Relaxed structures from a DFT study of an O vacancy near the interface of Al2O3 on cation-terminated In0.5Ga0.5As(001)

They can include metastable forms and reference structures, such as a clean host or a free molecule. Learned potentials proposed many of the starting structures, and made any amorphous part.

A reaction's end (Al58As48Ga28H4In28O97), relaxed in r2SCAN:
263
Lattice="11.849 0 0 0 11.7451 0 0.4268 0.5867 31.418" pbc="T T T"
In 6.541 5.636 0.025
In 0.485 0.11 0.074
Ga 9.107 3.13 0.095
O 7.897 10.602 0.135
Ga 2.683 3.309 0.246
In 11.443 6.614 0.278
In 6.15 0.07 0.458
Ga 2.933 9.173 0.869
Ga 8.993 9.283 0.856
As 4.406 4.744 1.52
As 7.671 1.814 1.663
As 10.278 4.71 1.658
As 1.708 1.67 1.835
As 1.571 7.469 1.832
As 7.559 7.472 1.752
As 10.573 10.781 1.892
As 4.451 10.634 2.014
In 0.078 3.228 3.123
In 5.953 3.278 3.083
Ga 9.05 0.373 3.231
Ga 3.133 6.088 3.194
Ga 8.914 6.077 3.246
In 6.032 8.971 3.292
In 0.114 9.119 3.323
Ga 3.038 0.354 3.403
As 1.722 4.64 4.638
As 7.671 10.547 4.631
As 4.497 1.805 4.723
As 10.343 1.846 4.718
As 7.555 4.635 4.699
As 4.367 7.597 4.735
As 10.331 7.574 4.678
As 1.72 10.552 4.799
In 6.075 0.255 6.14
In 0.134 6.134 6.124
Ga 8.998 9.08 6.134
In 11.924 0.318 6.168
Ga 3.076 3.225 6.161
Ga 8.959 3.234 6.19
In 6.013 6.146 6.175
Ga 3.065 9.087 6.235
As 1.709 1.762 7.629
As 4.422 4.68 7.645
As 10.363 4.692 7.621
As 7.626 7.634 7.618
As 4.461 10.564 7.641
As 10.345 10.551 7.616
As 7.632 1.735 7.652
As 1.691 7.605 7.651
Ga 3.075 0.288 9.086
Ga 9.002 0.264 9.105
In 6.034 3.221 9.109
In 11.951 3.217 9.107
Ga 3.069 6.144 9.1
Ga 9.006 6.167 9.075
In 6.042 9.092 9.116
In 11.931 9.085 9.099
As 1.689 10.567 10.54
As 10.371 1.727 10.577
As 4.431 1.754 10.564
As 1.688 4.712 10.567
As 7.649 4.71 10.556
As 4.462 7.579 10.562
As 10.359 7.598 10.58
As 7.645 10.548 10.585
Ga 3.052 9.055 11.942
In 6.077 0.328 12.027
Ga 3.061 3.243 11.995
Ga 9.017 3.239 12.012
Ga 8.983 9.044 12.042
In 11.963 0.265 12.074
In 6.087 6.165 12.088
In 11.955 6.15 12.089
As 4.428 10.521 13.342
As 1.687 1.833 13.48
As 7.655 1.829 13.498
As 4.453 4.663 13.485
As 1.724 7.651 13.508
As 10.339 10.496 13.499
As 10.376 4.65 13.554
As 7.693 7.595 13.608
Ga 3.109 0.283 14.732
Ga 9.008 0.297 14.895
Ga 3.087 6.131 14.916
In 6.023 9.17 14.892
In 6.027 3.241 15.029
In 11.896 9.016 15.01
In 11.953 3.225 15.099
Ga 9.063 6.064 15.115
As 1.645 10.732 16.198
As 4.527 1.503 16.311
As 7.468 10.8 16.345
As 4.5 7.606 16.354
As 10.373 1.605 16.489
As 1.808 4.71 16.471
As 7.637 4.595 16.599
As 10.54 7.448 16.629
H 7.795 7.787 17.213
Ga 2.915 9.086 17.415
Ga 8.834 9.079 17.353
Ga 3.086 2.909 17.627
In 6.432 6.62 17.826
In 0.426 0.5 17.988
Ga 8.878 2.847 17.997
O 1.561 8.018 18.161
In 6.039 0.484 18.311
In 0.569 6.183 18.298
O 1.618 2.138 18.573
O 7.866 1.492 18.914
O 4.349 3.36 18.931
H 6.391 8.271 18.867
H 9.679 3.683 19.031
O 8.665 9.887 19.108
O 2.809 10.055 19.099
O 3.415 6.049 19.503
O 4.216 0.786 19.56
Al 1.361 8.999 19.592
O 0.75 4.624 19.766
Al 4.629 4.863 19.763
O 6.138 5.82 19.797
O 11.491 9.309 19.817
O 5.721 10.476 19.8
Al 7.083 9.367 19.873
O 11.651 11.725 19.903
Al 1.167 2.955 20.068
Al 10.168 10.579 20.088
Al 3.984 10.888 20.163
O 11.827 6.962 20.476
Al 4.37 2.281 20.572
Al 8.033 1.47 20.734
O 11.481 2.479 20.813
O 6.286 2.191 20.876
Al 3.13 6.831 20.99
O 2.286 8.334 20.95
O 9.58 0.448 21.057
O 2.614 2.947 21.092
Al 0.492 5.516 21.249
O 7.214 8.224 21.244
Al 11.028 8.331 21.34
O 4.784 4.037 21.359
Al 6.227 6.711 21.366
O 9.613 9.545 21.428
O 8.59 3.083 21.489
Al 11.447 0.802 21.57
O 3.172 10.644 21.805
Al 10.319 3.278 21.938
Al 6.726 3.688 21.89
O 7.373 11.921 21.917
O 2.159 5.674 21.984
O 4.58 6.941 21.986
O 4.323 1.191 22.154
O 10.984 4.905 22.217
O 1.256 0.933 22.369
Al 3.09 4.094 22.435
O 6.96 5.435 22.362
O 9.92 7.383 22.472
Al 8.528 8.549 22.519
O 0.354 9.058 22.519
Al 2.169 9.256 22.474
Al 6.004 1.081 22.595
Al 9.006 11.479 22.793
Al 2.88 12.129 22.82
O 10.886 11.446 22.997
O 11.023 2.353 23.272
O 6.543 2.69 23.338
Al 10.311 6.014 23.484
O 1.62 3.757 23.599
O 2.901 8.107 23.637
O 4.184 4.756 23.691
O 8.577 9.962 23.681
Al 1.03 2.073 23.773
Al 3.825 6.565 23.801
Al 11.819 10.233 23.813
O 8.865 1.156 23.936
O 7.633 7.68 23.852
Al 7.31 5.978 24.047
O 1.799 10.334 24.076
O 8.982 5.167 24.243
O 2.811 1.304 24.35
O 6.192 0.456 24.364
O 11.776 6.357 24.439
Al 7.357 1.772 24.581
Al 1.204 5.104 24.734
O 5.293 6.806 24.742
Al 10.327 1.681 24.904
Al 8.192 8.937 25.11
Al 2.415 8.984 25.103
O 12.107 1.434 25.224
Al 5.058 4.665 25.244
O 11.036 9.558 25.233
O 6.821 4.782 25.251
O 2.652 5.938 25.253
O 6.37 9.543 25.393
O 9.495 7.566 25.568
Al 8.557 4.134 25.719
Al 11.418 7.767 25.71
O 10.257 3.354 25.801
Al 6.094 11.227 25.846
Al 3.711 1.468 25.875
Al 5.412 8.157 25.898
O 4.642 3.034 25.962
O 7.852 2.509 26.05
O 1.259 8.31 26.219
O 3.743 8.754 26.222
O 9.764 0.494 26.273
O 1.057 4.295 26.313
O 4.589 11.806 26.528
O 8.606 9.7 26.703
Al 10.301 10.504 26.7
Al 0.761 1.04 26.832
O 4.549 5.36 26.912
Al 2.64 5.099 27.024
O 2.413 1.486 27.119
Al 11.442 3.658 27.101
Al 9.394 6.644 27.066
O 11.159 6.553 27.056
O 6.586 7.471 27.088
O 12.115 11.168 27.066
O 6.964 12.045 27.204
O 8.732 5.039 27.261
Al 8.475 1.275 27.368
Al 2.618 8.089 27.604
Al 4.875 3.659 27.737
O 11.572 2.056 27.871
O 1.937 6.446 27.987
Al 7.642 8.835 28.041
Al 5.613 6.33 28.135
O 3.122 3.803 28.213
O 10.835 9.443 28.21
O 4.181 7.557 28.418
O 6.066 9.71 28.443
Al 5.436 12.096 28.354
O 4.933 2.084 28.465
O 8.785 2.66 28.534
O 6.277 4.613 28.485
Al 12.127 6.199 28.455
O 8.876 7.459 28.475
Al 12.229 10.401 28.62
Al 8.019 4.216 28.728
O 11.77 4.487 28.695
O 1.976 9.515 28.696
Al 3.1 1.944 28.755
O 9.26 12.046 28.821
O 3.729 11.892 29.141
Al 10.599 1.382 29.235
Al 5.208 8.564 29.438
Al 10.004 8.472 29.465
O 8.448 9.5 29.525
O 11.448 7.18 29.684
O 11.775 11.753 29.729
O 6.203 7.115 29.751
Al 3.039 10.468 29.769
Al 8.095 11.16 29.793
O 6.537 12.024 29.833
O 1.739 2.12 29.919
Al 0.658 3.527 30.027
O 8.339 4.748 30.439
O 10.908 2.664 30.567
O 4.196 9.379 30.593
H 4.148 3.251 30.691
O 1.508 4.643 31.073
O 10.473 8.816 31.182
O 2.157 10.777 31.257

A reaction's end (Al58As48Ga28H2In28O97), relaxed in r2SCAN:
261
Lattice="11.849 0 0 0 11.7451 0 0.4268 0.5867 31.418" pbc="T T T"
In 6.55 5.606 0.032
In 0.491 0.078 0.099
Ga 9.093 3.09 0.073
O 7.916 10.607 0.109
Ga 2.685 3.286 0.236
In 11.447 6.594 0.298
In 6.156 0.056 0.429
Ga 8.996 9.272 0.842
Ga 2.941 9.166 0.886
As 4.398 4.73 1.513
As 10.265 4.683 1.644
As 7.661 1.801 1.659
As 7.557 7.468 1.744
As 1.708 1.666 1.834
As 1.57 7.467 1.846
As 10.566 10.767 1.899
As 4.462 10.636 2.01
In 0.073 3.223 3.129
In 5.948 3.272 3.09
Ga 9.046 0.37 3.239
Ga 3.132 6.082 3.202
Ga 8.912 6.073 3.243
In 6.036 8.97 3.298
In 0.108 9.114 3.344
Ga 3.043 0.353 3.406
As 1.715 4.64 4.643
As 7.666 10.55 4.642
As 4.49 1.808 4.733
As 10.339 1.847 4.722
As 7.548 4.641 4.698
As 4.365 7.6 4.738
As 10.32 7.57 4.688
As 1.717 10.56 4.803
In 0.128 6.136 6.138
In 6.07 0.263 6.158
In 11.924 0.328 6.185
Ga 3.07 3.232 6.178
Ga 8.958 3.247 6.195
In 6.013 6.155 6.19
Ga 3.06 9.095 6.243
Ga 8.99 9.086 6.154
As 10.354 4.704 7.638
As 7.613 7.65 7.642
As 10.337 10.567 7.627
As 1.7 1.779 7.651
As 7.628 1.757 7.655
As 4.416 4.694 7.655
As 1.68 7.618 7.656
As 4.448 10.576 7.654
Ga 3.068 0.304 9.112
Ga 8.993 0.291 9.118
In 6.038 3.244 9.124
In 11.941 3.235 9.137
Ga 3.062 6.165 9.112
Ga 9.003 6.187 9.104
In 6.022 9.11 9.147
In 11.922 9.1 9.112
As 10.354 1.749 10.604
As 4.445 1.772 10.574
As 1.68 4.743 10.582
As 7.638 4.739 10.583
As 4.431 7.602 10.591
As 10.344 7.636 10.607
As 1.674 10.579 10.559
As 7.624 10.591 10.591
Ga 3.08 3.278 11.991
Ga 3.02 9.076 11.993
In 11.935 0.263 12.097
In 6.075 0.357 12.076
Ga 9.004 3.268 12.051
In 6.08 6.21 12.115
In 11.965 6.202 12.113
Ga 8.952 9.098 12.06
As 1.725 1.819 13.43
As 4.422 10.536 13.375
As 4.446 4.707 13.5
As 10.293 10.529 13.544
As 7.651 1.854 13.556
As 10.361 4.72 13.557
As 1.683 7.706 13.592
As 7.632 7.705 13.629
Ga 3.096 0.282 14.768
Ga 8.991 0.325 14.996
In 11.999 3.233 14.973
Ga 3.143 6.224 14.959
In 5.944 9.225 15.027
In 5.996 3.27 15.059
Ga 9.004 6.165 15.077
In 11.786 9.041 15.112
As 1.6 10.746 16.241
As 4.542 1.488 16.336
As 10.476 1.684 16.426
As 1.841 4.683 16.375
As 7.568 4.777 16.531
As 4.503 7.618 16.536
As 7.441 10.842 16.489
As 10.309 7.555 16.736
Ga 2.783 9.049 17.492
Ga 3.091 2.918 17.583
Ga 9.087 3.218 17.724
Ga 8.403 9.026 17.794
In 6.76 6.951 17.911
In 0.442 0.548 18.044
In 0.398 6.087 18.017
O 1.476 7.877 18.202
In 6.076 0.581 18.454
O 1.629 2.221 18.606
O 8.12 1.913 18.651
H 9.993 4.099 18.668
O 4.383 3.325 18.869
O 2.584 9.991 19.148
O 8.502 10.2 19.366
O 4.078 0.749 19.545
O 3.532 5.89 19.584
O 0.744 4.781 19.749
Al 4.877 4.829 19.654
Al 1.172 8.732 19.698
O 6.217 6.032 19.764
O 5.548 10.315 19.819
O 11.357 9.394 19.855
O 11.533 11.852 19.947
Al 1.219 3.113 20.052
Al 10.113 10.698 20.13
Al 3.841 10.823 20.102
Al 8.289 1.733 20.373
Al 4.387 2.258 20.503
O 6.55 1.388 20.583
O 11.916 7.201 20.56
Al 7.099 10.003 20.581
O 11.532 2.599 20.797
O 5.407 3.772 21.013
Al 3.194 6.789 20.969
O 2.364 8.302 20.988
O 9.448 0.57 21.114
O 2.732 3.111 21.098
Al 0.481 5.683 21.218
O 8.651 3.277 21.302
O 7.207 8.342 21.324
Al 6.265 6.815 21.362
Al 10.972 8.467 21.423
Al 11.443 0.916 21.613
O 9.584 9.717 21.587
O 3.142 10.679 21.821
Al 10.378 3.391 21.902
Al 6.945 3.8 21.892
O 2.125 5.726 22.028
O 4.613 6.933 22.008
O 7.264 11.111 21.983
O 4.434 1.221 22.082
O 10.996 5.019 22.206
Al 6.148 0.789 22.33
O 1.297 1.031 22.309
O 7.011 5.524 22.362
Al 2.853 4.13 22.55
O 9.886 7.441 22.483
O 0.375 9.101 22.543
Al 2.197 9.264 22.491
Al 8.491 8.567 22.636
Al 2.949 0.485 22.721
Al 9.061 11.289 22.768
O 6.737 2.476 23.009
O 10.949 11.466 22.985
O 10.977 2.333 23.2
O 4.195 4.704 23.528
Al 10.283 6.078 23.513
O 1.482 3.763 23.64
Al 3.827 6.556 23.725
O 2.926 8.108 23.666
O 8.856 1.007 23.843
Al 1.027 2.037 23.785
O 7.602 7.669 23.934
O 8.709 9.886 23.858
Al 11.856 10.254 23.861
Al 7.275 5.975 24.075
O 1.808 10.318 24.146
O 8.968 5.16 24.23
O 6.184 12.131 24.245
O 2.804 1.363 24.28
Al 7.356 1.678 24.427
O 11.757 6.389 24.465
O 5.275 6.713 24.736
Al 10.277 1.602 24.849
Al 1.138 5.124 24.781
Al 2.427 8.967 25.136
O 12.068 1.363 25.182
Al 4.989 4.688 25.194
O 6.773 4.679 25.158
O 2.683 5.83 25.199
Al 8.193 8.889 25.209
O 11.068 9.543 25.27
O 6.36 9.503 25.406
O 9.504 7.532 25.595
Al 8.535 4.071 25.676
Al 3.695 1.464 25.824
O 10.245 3.301 25.763
Al 11.42 7.771 25.762
Al 6.071 11.207 25.761
O 7.853 2.425 25.893
O 4.586 3.048 25.905
Al 5.413 8.105 25.891
O 1.279 8.261 26.249
O 3.755 8.685 26.249
O 9.744 12.188 26.234
O 1.021 4.277 26.328
O 4.566 11.79 26.434
Al 10.29 10.471 26.72
Al 0.738 1.001 26.803
O 8.604 9.651 26.777
O 4.528 5.345 26.904
Al 2.632 5.047 27.024
O 2.39 1.46 27.063
Al 11.401 3.614 27.097
O 11.158 6.514 27.077
Al 9.394 6.594 27.083
O 6.578 7.418 27.08
O 12.101 11.139 27.09
O 6.938 11.999 27.144
O 8.688 5.001 27.213
Al 8.445 1.234 27.308
Al 2.625 8.038 27.631
Al 4.86 3.634 27.698
O 11.545 2.005 27.847
O 1.935 6.39 27.985
Al 5.59 6.302 28.148
Al 7.635 8.777 28.091
O 3.111 3.753 28.191
O 10.85 9.38 28.209
Al 5.444 12.062 28.313
O 4.922 2.043 28.39
O 8.642 2.628 28.434
O 6.236 4.591 28.477
Al 12.126 6.144 28.475
O 8.875 7.402 28.5
O 4.171 7.509 28.466
O 6.069 9.658 28.467
Al 0.394 10.339 28.625
Al 3.089 1.897 28.712
Al 7.97 4.19 28.702
O 11.738 4.434 28.694
O 1.99 9.47 28.71
O 9.268 12.021 28.783
O 3.733 11.848 29.085
Al 10.654 1.273 29.236
Al 10.015 8.425 29.477
Al 5.208 8.526 29.468
O 8.466 9.465 29.547
O 6.227 7.09 29.748
O 11.457 7.137 29.699
O 11.791 11.675 29.747
Al 3.055 10.442 29.771
Al 8.105 11.135 29.772
O 6.544 12 29.795
O 1.722 2.061 29.877
Al 0.646 3.47 30.015
O 8.33 4.707 30.409
O 10.889 2.599 30.533
O 4.204 9.359 30.611
H 4.139 3.217 30.673
O 1.504 4.594 31.041
O 10.491 8.798 31.185
O 2.183 10.773 31.256

A reaction's end (Al58As48Ga28H4In28O97), relaxed in HSE06:
263
Lattice="11.849 0 0 0 11.7451 0 0.4268 0.5867 31.418" pbc="T T T"
In 6.517 5.606 0.05
In 0.494 0.07 0.113
Ga 9.072 3.093 0.073
O 7.888 10.591 0.112
Ga 2.67 3.277 0.239
In 11.423 6.594 0.308
In 6.148 0.043 0.442
Ga 8.97 9.261 0.839
Ga 2.933 9.162 0.877
As 4.393 4.712 1.53
As 7.647 1.793 1.666
As 10.256 4.676 1.652
As 1.693 1.662 1.844
As 1.552 7.468 1.847
As 7.539 7.455 1.759
As 10.553 10.753 1.897
As 4.457 10.623 2.019
In 0.06 3.217 3.138
In 5.944 3.261 3.103
Ga 9.037 0.363 3.241
Ga 3.119 6.078 3.204
Ga 8.905 6.065 3.253
In 6.026 8.961 3.312
In 0.097 9.111 3.349
Ga 3.036 0.345 3.412
As 1.7 4.636 4.648
As 7.654 10.544 4.649
As 4.485 1.8 4.741
As 10.333 1.838 4.728
As 7.537 4.634 4.708
As 4.358 7.59 4.745
As 10.316 7.566 4.696
As 1.702 10.554 4.808
In 0.12 6.131 6.145
In 6.062 0.257 6.165
In 11.916 0.323 6.191
Ga 3.06 3.228 6.184
Ga 8.95 3.239 6.204
In 6.003 6.149 6.196
Ga 3.05 9.088 6.249
Ga 8.982 9.081 6.162
As 10.351 4.698 7.643
As 7.6 7.643 7.647
As 10.334 10.562 7.634
As 1.687 1.774 7.657
As 7.616 1.75 7.663
As 4.412 4.689 7.663
As 1.668 7.612 7.664
As 4.444 10.57 7.659
Ga 3.061 0.299 9.117
Ga 8.986 0.286 9.127
In 6.03 3.239 9.13
In 11.934 3.231 9.143
Ga 3.056 6.161 9.122
Ga 8.995 6.181 9.108
In 11.915 9.097 9.119
In 6.014 9.105 9.151
As 10.353 1.745 10.611
As 4.441 1.767 10.579
As 1.67 4.737 10.589
As 7.626 4.733 10.588
As 4.43 7.601 10.6
As 10.341 7.631 10.609
As 1.664 10.574 10.566
As 7.612 10.584 10.598
Ga 3.074 3.271 11.999
Ga 3.015 9.075 12.004
In 11.932 0.262 12.102
In 6.065 0.351 12.08
Ga 8.996 3.262 12.056
In 6.076 6.207 12.12
In 11.96 6.202 12.114
Ga 8.945 9.09 12.064
As 1.72 1.811 13.443
As 4.419 10.537 13.39
As 4.446 4.704 13.504
As 10.294 10.524 13.544
As 7.639 1.846 13.56
As 10.358 4.721 13.555
As 1.671 7.704 13.599
As 7.623 7.699 13.637
Ga 3.093 0.278 14.794
Ga 8.98 0.308 14.994
In 11.992 3.234 14.965
Ga 3.141 6.222 14.96
In 5.942 9.225 15.035
In 5.992 3.268 15.061
Ga 9.006 6.164 15.082
In 11.783 9.046 15.118
As 1.587 10.746 16.267
As 4.548 1.495 16.356
As 10.472 1.678 16.407
As 1.836 4.673 16.371
As 7.565 4.771 16.532
As 4.496 7.621 16.534
As 7.432 10.835 16.504
As 10.316 7.551 16.739
Ga 2.778 9.047 17.514
Ga 3.086 2.918 17.604
Ga 9.074 3.189 17.716
Ga 8.4 9.011 17.801
In 6.743 6.936 17.91
In 0.421 0.573 18.043
In 0.415 6.089 18.007
O 1.472 7.876 18.229
In 6.075 0.576 18.467
O 1.618 2.23 18.621
O 8.118 1.894 18.662
H 10.004 4.06 18.65
O 4.369 3.333 18.892
O 2.606 9.98 19.166
O 8.51 10.183 19.375
O 4.087 0.751 19.558
O 3.512 5.887 19.615
Al 4.858 4.833 19.68
H 9.183 5.805 19.653
Al 1.175 8.725 19.728
O 0.722 4.79 19.756
O 6.186 6.044 19.769
O 5.561 10.329 19.834
O 11.372 9.405 19.891
O 11.515 11.864 19.935
Al 1.216 3.126 20.066
Al 10.114 10.696 20.144
Al 3.85 10.827 20.119
H 9.165 6.357 20.154
Al 8.289 1.728 20.384
Al 4.389 2.261 20.517
O 6.551 1.389 20.589
O 11.93 7.217 20.594
Al 7.11 10.003 20.594
O 11.535 2.603 20.815
O 5.41 3.771 21.024
Al 3.186 6.791 20.996
O 2.374 8.311 21.011
O 9.45 0.568 21.125
O 2.728 3.119 21.116
Al 0.472 5.688 21.23
O 8.655 3.274 21.306
O 7.203 8.341 21.338
Al 6.259 6.814 21.37
Al 10.982 8.478 21.45
Al 11.441 0.915 21.613
O 9.58 9.716 21.598
O 3.143 10.691 21.835
Al 10.379 3.392 21.915
Al 6.949 3.797 21.896
O 2.112 5.729 22.045
O 4.611 6.931 22.023
O 7.271 11.114 21.991
O 4.438 1.223 22.093
O 10.992 5.023 22.222
Al 6.154 0.791 22.334
O 1.293 1.037 22.318
O 7.013 5.523 22.366
O 9.888 7.448 22.499
Al 2.202 9.275 22.507
Al 2.844 4.139 22.567
Al 8.489 8.567 22.648
O 0.383 9.105 22.566
Al 2.947 0.499 22.728
Al 9.068 11.286 22.774
O 6.753 2.468 23.007
O 10.957 11.463 22.979
O 10.973 2.341 23.216
O 4.186 4.716 23.542
Al 10.282 6.085 23.53
O 1.478 3.767 23.656
Al 3.826 6.563 23.739
O 2.93 8.114 23.675
Al 1.014 2.043 23.789
O 8.871 0.996 23.856
O 7.599 7.67 23.947
O 8.709 9.883 23.863
Al 11.863 10.263 23.872
Al 7.281 5.974 24.079
O 8.967 5.167 24.244
O 1.813 10.32 24.156
O 2.799 1.371 24.287
O 6.194 12.133 24.253
Al 7.371 1.672 24.424
O 11.752 6.394 24.48
Al 1.135 5.133 24.79
O 5.267 6.722 24.753
Al 10.271 1.618 24.872
Al 2.426 8.967 25.141
O 12.061 1.375 25.192
Al 4.984 4.709 25.206
O 6.768 4.687 25.162
O 2.679 5.837 25.209
Al 8.193 8.895 25.217
O 11.073 9.555 25.281
O 6.361 9.515 25.425
O 9.507 7.542 25.601
Al 8.532 4.082 25.693
Al 3.69 1.486 25.833
O 10.244 3.317 25.783
Al 11.419 7.782 25.772
Al 6.074 11.223 25.776
O 7.867 2.429 25.88
O 4.573 3.072 25.916
Al 5.413 8.116 25.904
O 1.015 4.297 26.339
O 1.279 8.269 26.253
O 3.753 8.698 26.253
O 9.745 12.202 26.258
O 4.575 11.824 26.443
Al 10.293 10.482 26.726
Al 0.732 1.018 26.81
O 8.611 9.661 26.778
O 4.519 5.363 26.914
Al 2.625 5.064 27.029
O 2.385 1.473 27.069
Al 11.402 3.63 27.11
O 11.153 6.532 27.089
Al 9.391 6.611 27.091
O 6.576 7.431 27.093
O 12.096 11.159 27.098
O 8.677 5.023 27.222
O 6.938 12.017 27.16
Al 8.443 1.255 27.321
Al 2.625 8.053 27.633
Al 4.844 3.657 27.704
O 11.546 2.021 27.859
O 1.934 6.408 27.991
Al 7.643 8.793 28.095
O 3.099 3.771 28.195
Al 5.583 6.319 28.156
O 10.858 9.397 28.215
Al 5.442 12.104 28.321
O 4.909 2.073 28.403
O 8.6 2.655 28.425
O 6.219 4.612 28.483
Al 12.127 6.158 28.481
O 8.876 7.419 28.507
O 4.171 7.529 28.464
O 6.089 9.661 28.489
Al 0.4 10.354 28.626
Al 3.08 1.917 28.716
Al 7.948 4.213 28.709
O 11.738 4.449 28.702
O 1.995 9.492 28.705
O 9.261 12.06 28.811
O 3.737 11.867 29.084
Al 10.67 1.275 29.248
Al 10.02 8.44 29.478
Al 5.21 8.534 29.47
O 8.484 9.49 29.538
O 11.468 7.153 29.707
O 6.205 7.089 29.768
Al 3.063 10.46 29.765
Al 8.092 11.151 29.771
O 11.798 11.681 29.756
O 6.535 12.023 29.807
O 1.714 2.068 29.882
Al 0.637 3.474 30.021
O 8.301 4.713 30.424
O 10.874 2.611 30.531
O 4.2 9.368 30.606
H 4.131 3.209 30.677
O 1.494 4.586 31.053
O 10.467 8.78 31.195
O 2.192 10.785 31.25
